Relaxed structures: Co(0001) on LaScO3(001) (orthorhombic perovskite structure)

The metal film is strained to fit the substrate, and the learned potential PET-MAD placed it. DFT then relaxed the substrate's upper half and the film's two nearest planes, with the rest of the film rigid.

The substrate's slab alone (24 La, 72 O and 24 Sc atoms), relaxed in r2SCAN+rVV10:
120
Lattice="0 8.0714 0 -17.3272 0 0 0 0 28.9884" pbc="T T F"
O -13.614 4.114 5.5
O -7.838 4.114 5.5
O -2.062 4.114 5.5
O -13.614 8.003 5.502
O -7.839 8.003 5.502
O -2.063 8.003 5.502
O -17.057 2.022 5.806
O -11.281 2.022 5.806
O -5.505 2.022 5.806
La -14.643 2.023 6.149
La -8.867 2.023 6.149
La -3.091 2.023 6.149
La -14.63 6.058 6.321
La -8.854 6.058 6.321
La -3.079 6.058 6.321
Sc -11.798 0.083 6.372
Sc -6.022 0.083 6.372
Sc -0.246 0.083 6.372
Sc -11.798 3.96 6.371
Sc -6.022 3.96 6.371
Sc -0.246 3.96 6.371
O -17.178 6.058 6.53
O -11.402 6.058 6.53
O -5.627 6.058 6.53
O -15.697 0.295 7.516
O -9.921 0.295 7.516
O -4.145 0.295 7.516
O -15.696 3.757 7.514
O -9.921 3.757 7.514
O -4.145 3.757 7.514
O -12.661 0.357 8.128
O -6.885 0.357 8.128
O -1.109 0.357 8.128
O -12.662 3.684 8.126
O -6.886 3.684 8.126
O -1.11 3.684 8.126
O -14.203 6.056 8.607
O -8.427 6.056 8.607
O -2.651 6.056 8.607
La -17.074 2.021 9.157
La -11.298 2.021 9.157
La -5.522 2.021 9.157
Sc -14.451 4.042 9.165
Sc -8.675 4.042 9.165
Sc -2.899 4.042 9.165
La -11.743 6.056 9.18
La -5.967 6.056 9.18
La -0.192 6.056 9.18
Sc -14.451 8.07 9.166
Sc -8.675 8.07 9.166
Sc -2.899 8.07 9.166
O -14.624 2.02 9.693
O -8.848 2.02 9.693
O -3.073 2.02 9.693
O -16.147 4.453 10.339
O -10.371 4.453 10.339
O -4.596 4.453 10.339
O -16.147 7.654 10.339
O -10.371 7.654 10.339
O -4.596 7.654 10.339
O -13.251 4.5 10.844
O -7.475 4.5 10.844
O -1.699 4.5 10.844
O -13.251 7.611 10.845
O -7.476 7.611 10.845
O -1.7 7.611 10.845
O -11.756 2.019 11.5
O -5.98 2.019 11.5
O -0.204 2.019 11.5
Sc -11.571 4.046 12.024
Sc -5.795 4.046 12.024
Sc -0.02 4.046 12.024
La -14.633 6.056 12.012
La -8.857 6.056 12.012
La -3.081 6.055 12.012
Sc -11.571 8.064 12.024
Sc -5.795 8.064 12.024
Sc -0.02 8.064 12.024
La -14.198 2.02 12.051
La -8.422 2.02 12.051
La -2.646 2.02 12.051
O -17.088 6.055 12.599
O -11.313 6.055 12.599
O -5.537 6.055 12.599
O -15.565 0.365 13.073
O -9.79 0.365 13.073
O -4.014 0.365 13.073
O -15.566 3.674 13.074
O -9.79 3.674 13.074
O -4.014 3.674 13.074
O -12.829 0.292 13.664
O -7.053 0.292 13.664
O -1.277 0.292 13.664
O -12.83 3.746 13.662
O -7.054 3.746 13.662
O -1.278 3.746 13.662
O -14.297 6.055 14.688
O -8.521 6.055 14.688
O -2.745 6.055 14.688
Sc -14.697 0.08 14.826
Sc -8.921 0.08 14.826
Sc -3.146 0.08 14.826
Sc -14.698 3.959 14.826
Sc -8.922 3.959 14.826
Sc -3.146 3.959 14.826
La -11.75 6.056 14.879
La -5.974 6.056 14.879
La -0.198 6.056 14.879
La -11.761 2.019 15.023
La -5.985 2.019 15.023
La -0.209 2.019 15.023
O -14.174 2.02 15.382
O -8.398 2.02 15.382
O -2.622 2.02 15.382
O -16.516 4.107 15.689
O -10.74 4.107 15.689
O -4.965 4.107 15.689
O -16.515 8.003 15.69
O -10.74 8.003 15.69
O -4.964 8.003 15.69

The strained film alone (112 Co atoms), relaxed in r2SCAN+rVV10:
112
Lattice="0 8.0714 0 -17.3272 0 0 0 0 28.9884" pbc="T T F"
Co -16.134 1.886 17.974
Co -13.658 1.886 17.974
Co -11.183 1.886 17.974
Co -8.708 1.886 17.974
Co -6.232 1.886 17.974
Co -3.757 1.886 17.974
Co -1.282 1.886 17.974
Co -14.896 3.904 17.974
Co -12.421 3.904 17.974
Co -9.945 3.904 17.974
Co -7.47 3.904 17.974
Co -4.995 3.904 17.974
Co -2.519 3.904 17.974
Co -0.044 3.904 17.974
Co -16.134 5.922 17.974
Co -13.658 5.922 17.974
Co -11.183 5.922 17.974
Co -8.708 5.922 17.974
Co -6.232 5.922 17.974
Co -3.757 5.922 17.974
Co -1.282 5.922 17.974
Co -14.896 7.94 17.974
Co -12.421 7.94 17.974
Co -9.945 7.94 17.974
Co -7.47 7.94 17.974
Co -4.995 7.94 17.974
Co -2.519 7.94 17.974
Co -0.044 7.94 17.974
Co -14.897 1.271 19.932
Co -12.421 1.271 19.932
Co -9.946 1.271 19.932
Co -7.471 1.271 19.932
Co -4.995 1.271 19.932
Co -2.52 1.271 19.932
Co -0.045 1.271 19.932
Co -16.134 3.289 19.932
Co -13.659 3.289 19.932
Co -11.184 3.289 19.932
Co -8.708 3.289 19.932
Co -6.233 3.289 19.932
Co -3.758 3.289 19.932
Co -1.282 3.289 19.932
Co -14.897 5.307 19.932
Co -12.421 5.307 19.932
Co -9.946 5.307 19.932
Co -7.471 5.307 19.932
Co -4.995 5.307 19.932
Co -2.52 5.307 19.932
Co -0.045 5.307 19.932
Co -16.134 7.324 19.932
Co -13.659 7.324 19.932
Co -11.184 7.324 19.932
Co -8.708 7.324 19.932
Co -6.233 7.324 19.932
Co -3.758 7.324 19.932
Co -1.282 7.324 19.932
Co -16.137 1.877 21.999
Co -13.662 1.877 21.999
Co -11.187 1.877 21.999
Co -8.711 1.877 21.999
Co -6.236 1.877 21.999
Co -3.76 1.877 21.999
Co -1.285 1.877 21.999
Co -14.899 3.895 21.999
Co -12.424 3.895 21.999
Co -9.949 3.895 21.999
Co -7.473 3.895 21.999
Co -4.998 3.895 21.999
Co -2.523 3.895 21.999
Co -0.048 3.895 21.999
Co -16.137 5.912 21.999
Co -13.662 5.912 21.999
Co -11.187 5.912 21.999
Co -8.711 5.912 21.999
Co -6.236 5.912 21.999
Co -3.76 5.912 21.999
Co -1.285 5.912 21.999
Co -14.899 7.93 21.999
Co -12.424 7.93 21.999
Co -9.949 7.93 21.999
Co -7.473 7.93 21.999
Co -4.998 7.93 21.999
Co -2.523 7.93 21.999
Co -0.048 7.93 21.999
Co -14.899 1.204 24.003
Co -12.424 1.204 24.003
Co -9.949 1.204 24.003
Co -7.473 1.204 24.003
Co -4.998 1.204 24.003
Co -2.523 1.204 24.003
Co -0.048 1.204 24.003
Co -16.137 3.222 24.003
Co -13.662 3.222 24.003
Co -11.186 3.222 24.003
Co -8.711 3.222 24.003
Co -6.236 3.222 24.003
Co -3.76 3.222 24.003
Co -1.285 3.222 24.003
Co -14.899 5.24 24.003
Co -12.424 5.24 24.003
Co -9.949 5.24 24.003
Co -7.473 5.24 24.003
Co -4.998 5.24 24.003
Co -2.523 5.24 24.003
Co -0.048 5.24 24.003
Co -16.137 7.258 24.003
Co -13.662 7.258 24.003
Co -11.186 7.258 24.003
Co -8.711 7.258 24.003
Co -6.236 7.258 24.003
Co -3.76 7.258 24.003
Co -1.285 7.258 24.003
